Relaxed structures: P63/mmc Zn(0001) on P42/mnm TaO2(110)

17 cells of Zn(0001) on 5 of TaO2(110), with [5-4-10] along [1-10]; the film is strained by +1.4% and −3.2% in the plane and +2.2% along its normal. The learned potential PET-MAD placed the film on the substrate, for up to three pairs of terminations. DFT then relaxed up to 6 Å on each side of the interface, with the rest of the substrate held and the rest of the film rigid, and the same atoms of each slab alone.

The interface (O80Ta40Zn85), relaxed in r2SCAN+rVV10:
205
Lattice="0 6.9976 0 -14.267 0 0 0 0 38.4" pbc="T T F"
O -14.262 0.004 6.795
O -11.408 0.004 6.795
O -8.555 0.004 6.795
O -5.702 0.004 6.795
O -2.848 0.004 6.795
O -12.834 2.078 7.927
O -9.981 2.078 7.927
O -7.127 2.078 7.927
O -4.274 2.078 7.927
O -1.42 2.078 7.927
O -12.835 4.9 7.909
O -9.981 4.9 7.909
O -7.128 4.9 7.909
O -4.274 4.9 7.909
O -1.421 4.9 7.909
Ta -12.834 6.985 8.048
Ta -9.981 6.985 8.048
Ta -7.128 6.985 8.048
Ta -4.274 6.985 8.048
Ta -1.421 6.985 8.048
Ta -14.256 3.491 8.366
Ta -11.402 3.491 8.366
Ta -8.549 3.491 8.366
Ta -5.696 3.491 8.366
Ta -2.842 3.491 8.366
O -14.264 6.989 9.537
O -11.411 6.989 9.537
O -8.557 6.989 9.537
O -5.704 6.989 9.537
O -2.851 6.989 9.537
O -11.414 3.501 10.213
O -8.561 3.501 10.213
O -5.707 3.501 10.213
O -2.854 3.501 10.213
O -0.001 3.501 10.213
O -12.844 1.504 11.616
O -9.991 1.504 11.616
O -7.137 1.504 11.616
O -4.284 1.504 11.616
O -1.43 1.504 11.616
O -12.841 5.492 11.62
O -9.987 5.492 11.62
O -7.134 5.492 11.62
O -4.28 5.492 11.62
O -1.427 5.492 11.62
Ta -11.414 6.996 11.676
Ta -8.56 6.996 11.676
Ta -5.707 6.996 11.676
Ta -2.853 6.996 11.676
Ta 0 6.996 11.676
Ta -12.838 3.498 11.757
Ta -9.985 3.498 11.757
Ta -7.132 3.498 11.757
Ta -4.278 3.498 11.757
Ta -1.425 3.498 11.757
O -11.414 3.499 13.205
O -8.56 3.499 13.205
O -5.707 3.499 13.205
O -2.853 3.499 13.205
O 0 3.499 13.205
O -11.414 0 13.701
O -8.56 0 13.701
O -5.707 0 13.701
O -2.853 0 13.701
O 0 0 13.701
O -4.332 1.962 15.122
O -4.332 5.031 15.129
Ta -12.883 0.001 15.202
Ta -9.919 0 15.234
Ta -4.167 0 15.239
O -12.847 2 15.184
O -10.007 1.978 15.188
O -7.185 2.042 15.205
O -1.404 2.045 15.163
Ta -14.212 3.499 15.179
Ta -11.404 3.503 15.249
Ta -8.66 3.496 15.243
Ta -5.65 3.497 15.212
Ta -2.953 3.498 15.178
O -7.184 4.946 15.206
O -12.846 5.007 15.176
O -9.998 5.02 15.185
O -1.409 4.957 15.155
Ta -7.194 6.996 15.21
Ta -1.436 6.994 15.231
O -5.694 6.989 16.623
O -14.242 0.016 16.709
O -11.453 0.014 16.699
O -2.845 6.995 16.742
O -8.53 6.975 16.789
O -2.795 3.493 17.104
O -0.028 3.543 17.127
O -8.637 3.473 17.233
O -5.663 3.471 17.179
O -11.372 3.53 17.251
O -7.124 1.51 18.53
O -4.255 1.519 18.509
O -12.822 1.591 18.481
O -7.114 5.425 18.46
O -4.26 5.449 18.506
O -12.826 5.477 18.549
O -1.469 1.523 18.577
Ta -7.045 3.482 18.625
Ta -4.089 3.494 18.645
O -1.457 5.508 18.558
Ta -11.553 0.026 18.678
Ta -13.032 3.522 18.673
Ta -1.426 3.512 18.651
Ta -5.656 6.979 18.713
Ta -14.252 0.028 18.787
Ta -2.854 0.003 18.83
Ta -10.047 3.498 18.767
Ta -8.392 6.972 18.755
O -9.966 1.395 18.866
O -9.988 5.602 18.873
O -5.65 3.411 19.901
O -11.49 3.486 19.941
O -8.507 3.5 19.872
O -2.845 3.515 20.172
O -0.025 3.637 20.16
Zn -4.211 6.913 21.25
Zn -1.431 0.069 21.304
Zn -13.048 0.379 21.281
Zn -6.772 6.587 21.277
Zn -5.718 2.056 21.836
Zn -14.111 5 21.839
Zn -3.063 2.107 21.887
Zn -2.603 4.877 21.871
Zn -10.72 0.932 22.098
Zn -9.086 5.967 22.106
Zn -8.206 1.491 22.24
Zn -0.498 2.283 22.153
Zn -12.342 2.887 22.306
Zn -11.611 5.431 22.274
Zn -7.436 4.037 22.35
Zn -5.084 4.81 22.359
Zn -9.895 3.463 22.479
Zn -5.373 0.201 23.989
Zn -1.247 5.686 23.991
Zn -4.54 2.726 24.141
Zn -2.059 3.157 24.169
Zn -13.874 3.574 24.461
Zn -13.047 6.041 24.551
Zn -10.47 6.457 24.604
Zn -7.883 6.852 24.558
Zn -2.93 0.686 24.672
Zn -0.424 1.066 24.674
Zn -12.17 1.489 24.682
Zn -9.603 1.903 24.665
Zn -7.007 2.274 24.675
Zn -11.341 3.985 24.687
Zn -8.757 4.408 24.698
Zn -6.213 4.778 24.744
Zn -3.674 5.199 24.658
Zn -1.494 0.134 26.983
Zn -13.243 0.546 26.983
Zn -10.725 0.957 26.983
Zn -8.208 1.369 26.983
Zn -5.69 1.781 26.983
Zn -3.172 2.192 26.983
Zn -0.654 2.604 26.983
Zn -12.404 3.016 26.983
Zn -9.886 3.427 26.983
Zn -7.368 3.839 26.983
Zn -4.851 4.25 26.983
Zn -2.333 4.662 26.983
Zn -14.082 5.074 26.983
Zn -11.565 5.485 26.983
Zn -9.047 5.897 26.983
Zn -6.529 6.309 26.983
Zn -4.011 6.72 26.983
Zn -5.404 0.258 29.321
Zn -2.886 0.669 29.321
Zn -0.368 1.081 29.321
Zn -12.117 1.492 29.321
Zn -9.6 1.904 29.321
Zn -7.082 2.316 29.321
Zn -4.564 2.727 29.321
Zn -2.047 3.139 29.321
Zn -13.796 3.551 29.321
Zn -11.278 3.962 29.321
Zn -8.761 4.374 29.321
Zn -6.243 4.785 29.321
Zn -3.725 5.197 29.321
Zn -1.207 5.609 29.321
Zn -12.957 6.02 29.321
Zn -10.439 6.432 29.321
Zn -7.921 6.843 29.321
Zn -1.503 0.104 31.739
Zn -13.253 0.516 31.739
Zn -10.735 0.928 31.739
Zn -8.217 1.339 31.739
Zn -5.7 1.751 31.739
Zn -3.182 2.163 31.739
Zn -0.664 2.574 31.739
Zn -12.414 2.986 31.739
Zn -9.896 3.397 31.739
Zn -7.378 3.809 31.739
Zn -4.861 4.221 31.739
Zn -2.343 4.632 31.739
Zn -14.092 5.044 31.739
Zn -11.574 5.455 31.739
Zn -9.057 5.867 31.739
Zn -6.539 6.279 31.739
Zn -4.021 6.69 31.739

The strained slab of P63/mmc Zn(0001) alone (Zn85), relaxed in r2SCAN+rVV10:
85
Lattice="0 6.9976 0 -14.267 0 0 0 0 23.04" pbc="T T F"
Zn -1.474 0.092 6.781
Zn -13.226 0.507 6.786
Zn -10.707 0.911 6.785
Zn -8.189 1.322 6.794
Zn -5.67 1.734 6.774
Zn -3.153 2.149 6.774
Zn -0.639 2.562 6.781
Zn -12.389 2.973 6.781
Zn -9.869 3.381 6.779
Zn -7.35 3.792 6.775
Zn -4.833 4.205 6.781
Zn -2.317 4.621 6.78
Zn -14.065 5.031 6.782
Zn -11.549 5.443 6.785
Zn -9.029 5.851 6.776
Zn -6.511 6.262 6.779
Zn -3.993 6.676 6.783
Zn -5.378 0.241 9.189
Zn -2.861 0.651 9.186
Zn -0.345 1.064 9.189
Zn -12.092 1.474 9.187
Zn -9.574 1.884 9.182
Zn -7.055 2.296 9.188
Zn -4.539 2.71 9.186
Zn -2.022 3.122 9.185
Zn -13.771 3.532 9.19
Zn -11.252 3.942 9.188
Zn -8.735 4.353 9.184
Zn -6.217 4.766 9.187
Zn -3.701 5.179 9.188
Zn -1.184 5.59 9.185
Zn -12.934 6.002 9.191
Zn -10.412 6.411 9.187
Zn -7.895 6.821 9.189
Zn -1.468 0.116 11.51
Zn -13.218 0.528 11.51
Zn -10.7 0.94 11.51
Zn -8.182 1.351 11.51
Zn -5.665 1.763 11.51
Zn -3.147 2.175 11.51
Zn -0.629 2.586 11.51
Zn -12.379 2.998 11.51
Zn -9.861 3.409 11.51
Zn -7.343 3.821 11.51
Zn -4.825 4.233 11.51
Zn -2.308 4.644 11.51
Zn -14.057 5.056 11.51
Zn -11.539 5.468 11.51
Zn -9.022 5.879 11.51
Zn -6.504 6.291 11.51
Zn -3.986 6.702 11.51
Zn -5.378 0.24 13.848
Zn -2.861 0.651 13.848
Zn -0.343 1.063 13.848
Zn -12.092 1.475 13.848
Zn -9.575 1.886 13.848
Zn -7.057 2.298 13.848
Zn -4.539 2.709 13.848
Zn -2.022 3.121 13.848
Zn -13.771 3.533 13.848
Zn -11.253 3.944 13.848
Zn -8.735 4.356 13.848
Zn -6.218 4.768 13.848
Zn -3.7 5.179 13.848
Zn -1.182 5.591 13.848
Zn -12.931 6.003 13.848
Zn -10.414 6.414 13.848
Zn -7.896 6.826 13.848
Zn -1.478 0.087 16.266
Zn -13.228 0.498 16.266
Zn -10.71 0.91 16.266
Zn -8.192 1.322 16.266
Zn -5.674 1.733 16.266
Zn -3.157 2.145 16.266
Zn -0.639 2.556 16.266
Zn -12.388 2.968 16.266
Zn -9.871 3.38 16.266
Zn -7.353 3.791 16.266
Zn -4.835 4.203 16.266
Zn -2.317 4.614 16.266
Zn -14.067 5.026 16.266
Zn -11.549 5.438 16.266
Zn -9.031 5.849 16.266
Zn -6.514 6.261 16.266
Zn -3.996 6.673 16.266
